Relaxed structures: R-3m NaInS2(10-14) on Pnma LaLuO3(100)

3 cells of NaInS2(10-14) on 2 of LaLuO3(100), with [20-2-1] along [010]; the film is strained by +5.0% and +1.2% in the plane and −1.6% along its normal. The learned potential PET-MAD placed the film on the substrate, for up to three pairs of terminations. DFT then relaxed up to 6 Å on each side of the interface, with the rest of the substrate held and the rest of the film rigid, and the same atoms of each slab alone.

The interface (21 In, 28 La, 28 Lu, 21 Na, 84 O and 42 S atoms), relaxed in r2SCAN+rVV10:
224
Lattice="0 8.2952 0 -11.5556 0 0 0 0 51.84" pbc="T T F"
O -7.862 0.135 6.77
O -2.085 0.135 6.77
O -7.864 4.013 6.77
O -2.086 4.013 6.77
O -10.936 2.074 7.315
O -5.158 2.074 7.315
La -8.584 6.224 7.413
La -2.807 6.224 7.413
Lu -5.923 0.097 7.668
Lu -0.145 0.097 7.668
Lu -5.926 4.053 7.666
Lu -0.148 4.053 7.666
La -8.693 2.075 7.773
La -2.915 2.075 7.773
O -6.315 6.221 7.822
O -0.537 6.221 7.822
O -9.884 4.697 8.808
O -4.107 4.697 8.808
O -9.883 7.745 8.807
O -4.105 7.745 8.807
O -6.844 0.478 9.491
O -1.066 0.478 9.491
O -6.846 3.668 9.491
O -1.068 3.668 9.491
O -9.345 2.074 10.274
O -3.567 2.074 10.274
La -11.428 6.221 10.26
La -5.65 6.221 10.26
Lu -8.686 0.005 10.572
Lu -2.908 0.005 10.572
Lu -8.687 4.143 10.573
Lu -2.909 4.143 10.573
O -8.004 6.222 10.828
O -2.226 6.222 10.828
La -5.848 2.074 10.932
La -0.07 2.074 10.932
O -10.425 4.659 11.78
O -4.647 4.659 11.78
O -10.425 7.784 11.78
O -4.647 7.784 11.78
O -7.536 0.511 12.408
O -1.758 0.511 12.408
O -7.536 3.636 12.408
O -1.758 3.636 12.408
O -10.883 2.074 13.301
O -5.105 2.074 13.301
La -8.746 6.221 13.294
La -2.969 6.221 13.294
Lu -5.778 0 13.583
Lu 0 0 13.583
Lu -5.778 4.148 13.583
Lu 0 4.148 13.583
La -8.587 2.074 13.872
La -2.809 2.074 13.872
O -6.451 6.221 13.864
O -0.673 6.221 13.864
O -9.797 4.659 14.758
O -4.02 4.659 14.758
O -9.797 7.784 14.758
O -4.02 7.784 14.758
O -6.909 0.511 15.386
O -1.131 0.511 15.386
O -6.909 3.636 15.386
O -1.131 3.636 15.386
O -9.34 2.074 16.279
O -3.562 2.074 16.279
La -11.476 6.221 16.272
La -5.698 6.221 16.272
Lu -8.667 0 16.561
Lu -2.889 0 16.561
Lu -8.667 4.148 16.561
Lu -2.889 4.148 16.561
La -5.857 2.074 16.85
La -0.08 2.074 16.85
O -7.994 6.221 16.842
O -2.216 6.221 16.842
O -10.425 4.659 17.736
O -4.647 4.659 17.736
O -10.425 7.784 17.736
O -4.647 7.784 17.736
O -7.536 0.511 18.364
O -1.758 0.511 18.364
O -7.536 3.636 18.364
O -1.758 3.636 18.364
La -8.746 6.221 19.25
La -2.969 6.221 19.25
O -10.883 2.074 19.258
O -5.105 2.074 19.258
Lu -5.778 0 19.539
Lu 0 0 19.539
Lu -5.778 4.148 19.539
Lu 0 4.148 19.539
La -8.587 2.074 19.828
La -2.809 2.074 19.828
O -6.451 6.221 19.82
O -0.673 6.221 19.82
O -9.797 4.659 20.714
O -4.02 4.659 20.714
O -9.797 7.784 20.714
O -4.02 7.784 20.714
O -1.162 0.505 21.304
O -1.167 3.622 21.296
O -6.907 3.679 21.345
O -6.894 0.433 21.377
O -3.586 2.075 22.243
La -11.504 6.241 22.218
La -5.725 6.232 22.205
O -9.243 2.065 22.284
Lu -2.896 0.005 22.506
Lu -2.888 4.137 22.481
Lu -8.643 4.161 22.553
Lu -8.653 8.275 22.577
O -2.263 6.22 22.73
La -5.886 2.07 22.795
La -0.066 2.071 22.751
O -8.011 6.217 22.884
O -10.481 4.592 23.577
O -10.478 7.874 23.642
O -4.677 4.637 23.652
O -4.654 7.771 23.717
O -1.719 0.601 24.213
O -1.727 3.669 24.274
O -7.493 3.634 24.389
O -7.531 0.403 24.507
O -5.164 2.045 25.066
O -10.975 2.101 25.105
La -2.897 6.125 25.159
Lu -11.466 4.233 25.342
Lu -5.643 4.189 25.429
La -8.655 6.249 25.386
O -0.633 6.229 25.422
Lu -0.029 8.265 25.379
Lu -5.62 8.225 25.511
La -2.925 2.111 25.654
La -8.796 2.097 25.775
O -6.383 6.197 25.768
O -3.712 4.289 26.363
O -9.633 4.353 26.4
O -3.595 8.031 26.427
O -9.831 8.103 26.551
S -1.127 1.562 28.04
S -5.289 1.855 28.209
In -3.038 8.083 28.506
Na -10.396 4.315 28.589
Na -3.197 4.335 28.564
In -10.564 8.236 28.597
S -1.017 6.342 28.676
S -8.829 1.912 28.761
Na -6.934 4.183 28.845
S -8.583 6.505 28.857
S -5.047 6.478 28.887
In -6.904 0.159 29.057
S -2.981 0.012 31.168
Na -1.056 2.22 31.191
S -10.731 8.24 31.24
Na -4.9 2.25 31.312
In -1.068 6.401 31.316
S -2.981 4.537 31.45
In -8.781 6.394 31.439
In -4.89 6.423 31.422
S -6.84 0.024 31.514
Na -8.819 2.266 31.461
S -10.697 4.54 31.458
S -6.836 4.547 31.535
S -8.769 6.377 34.007
S -4.918 6.377 34.007
S -1.066 6.377 34.007
Na -10.695 0.356 34.093
Na -6.843 0.356 34.093
Na -2.991 0.356 34.093
In -10.695 4.503 34.094
In -6.843 4.503 34.094
In -2.991 4.503 34.094
S -8.769 2.631 34.18
S -4.917 2.631 34.18
S -1.066 2.631 34.18
S -10.695 4.45 36.703
S -6.843 4.45 36.703
S -2.992 4.45 36.703
In -8.769 2.577 36.79
In -4.917 2.577 36.79
In -1.065 2.577 36.79
Na -8.769 6.725 36.79
Na -4.917 6.725 36.79
Na -1.065 6.725 36.79
S -10.695 0.705 36.877
S -6.843 0.705 36.877
S -2.991 0.705 36.877
S -8.769 2.524 39.4
S -4.918 2.524 39.4
S -1.066 2.524 39.4
In -10.695 0.651 39.487
In -6.843 0.651 39.487
In -2.991 0.651 39.487
Na -10.695 4.799 39.487
Na -6.843 4.799 39.487
Na -2.991 4.799 39.487
S -8.769 7.074 39.574
S -4.917 7.074 39.574
S -1.066 7.074 39.574
S -10.696 0.587 42.127
S -6.844 0.587 42.127
S -2.992 0.587 42.127
Na -8.769 2.866 42.232
Na -4.917 2.866 42.232
Na -1.065 2.866 42.232
S -10.695 5.164 42.158
S -6.843 5.164 42.158
S -2.992 5.164 42.158
In -8.769 7.038 42.203
In -4.918 7.038 42.203
In -1.066 7.038 42.203
In -10.691 4.972 44.672
In -6.839 4.972 44.672
In -2.987 4.972 44.672
S -8.772 6.862 44.827
S -4.92 6.862 44.827
S -1.068 6.862 44.827
Na -10.689 0.957 44.937
Na -6.837 0.957 44.937
Na -2.985 0.957 44.937
S -8.764 3.3 45.081
S -4.912 3.3 45.081
S -1.06 3.3 45.081

The strained slab of R-3m NaInS2(10-14) alone (21 In, 21 Na and 42 S atoms), relaxed in r2SCAN+rVV10:
84
Lattice="0 8.2952 0 -11.5556 0 0 0 0 30.24" pbc="T T F"
S -8.769 1.843 6.831
S -4.917 1.843 6.831
S -1.065 1.843 6.831
Na -10.695 4.181 6.972
Na -6.843 4.181 6.972
Na -2.991 4.181 6.972
S -8.77 6.574 7.083
S -4.919 6.574 7.083
S -1.067 6.574 7.083
In -10.696 0.17 7.238
In -6.844 0.17 7.238
In -2.992 0.17 7.238
Na -8.77 2.27 9.677
Na -4.918 2.27 9.677
Na -1.066 2.27 9.677
In -8.77 6.399 9.707
In -4.918 6.399 9.707
In -1.066 6.399 9.707
S -10.697 4.553 9.782
S -6.845 4.553 9.782
S -2.993 4.553 9.782
S -10.695 8.273 9.751
S -6.843 8.273 9.751
S -2.991 8.273 9.751
S -8.77 6.364 12.335
S -4.918 6.364 12.335
S -1.067 6.364 12.335
Na -10.696 0.343 12.422
Na -6.844 0.343 12.422
Na -2.992 0.343 12.422
In -10.696 4.49 12.422
In -6.844 4.49 12.422
In -2.992 4.49 12.422
S -8.77 2.618 12.509
S -4.918 2.618 12.509
S -1.066 2.618 12.509
S -10.696 4.437 15.032
S -6.844 4.437 15.032
S -2.992 4.437 15.032
In -8.77 2.564 15.119
In -4.918 2.564 15.119
In -1.066 2.564 15.119
Na -8.77 6.712 15.118
Na -4.918 6.712 15.118
Na -1.066 6.712 15.118
S -10.696 0.692 15.205
S -6.844 0.692 15.205
S -2.992 0.692 15.205
S -8.77 2.511 17.728
S -4.918 2.511 17.728
S -1.067 2.511 17.728
In -10.696 0.638 17.815
In -6.844 0.638 17.815
In -2.992 0.638 17.815
Na -10.696 4.786 17.815
Na -6.844 4.786 17.815
Na -2.992 4.786 17.815
S -8.77 7.061 17.902
S -4.918 7.061 17.902
S -1.066 7.061 17.902
S -10.696 0.574 20.456
S -6.845 0.574 20.456
S -2.993 0.574 20.456
S -10.696 5.151 20.486
S -6.844 5.151 20.486
S -2.992 5.151 20.486
In -8.77 7.026 20.531
In -4.918 7.026 20.531
In -1.067 7.026 20.531
Na -8.77 2.853 20.561
Na -4.918 2.853 20.561
Na -1.066 2.853 20.561
In -10.692 4.959 23.001
In -6.84 4.959 23.001
In -2.988 4.959 23.001
S -8.773 6.849 23.156
S -4.921 6.849 23.156
S -1.069 6.849 23.156
Na -10.69 0.944 23.266
Na -6.838 0.944 23.266
Na -2.986 0.944 23.266
S -8.764 3.287 23.409
S -4.912 3.287 23.409
S -1.061 3.287 23.409
